Relaxed crystal structures

ZrTaN3 (R-3), relaxed in r2SCAN:
{"group": "R-3", "cell": {"a": 5.39, "c": 14.541}, "sites": [["Zr", "6c", 0, 0, 0.3602], ["Ta", "6c", 0, 0, 0.143], ["N", "18f", 0.3137, 0.0223, 0.2486]]}

ZrTaN3 (P63mc), relaxed in r2SCAN:
{"group": "P6_3mc", "cell": {"a": 3.462, "c": 12.206}, "sites": [["Zr", "2a", 0, 0, 0], ["Ta", "2b", "1/3", "2/3", 0.2386], ["N", "2a", 0, 0, 0.2153], ["N", "2b", "1/3", "2/3", 0.0606], ["N", "2b", "1/3", "2/3", 0.3942]]}
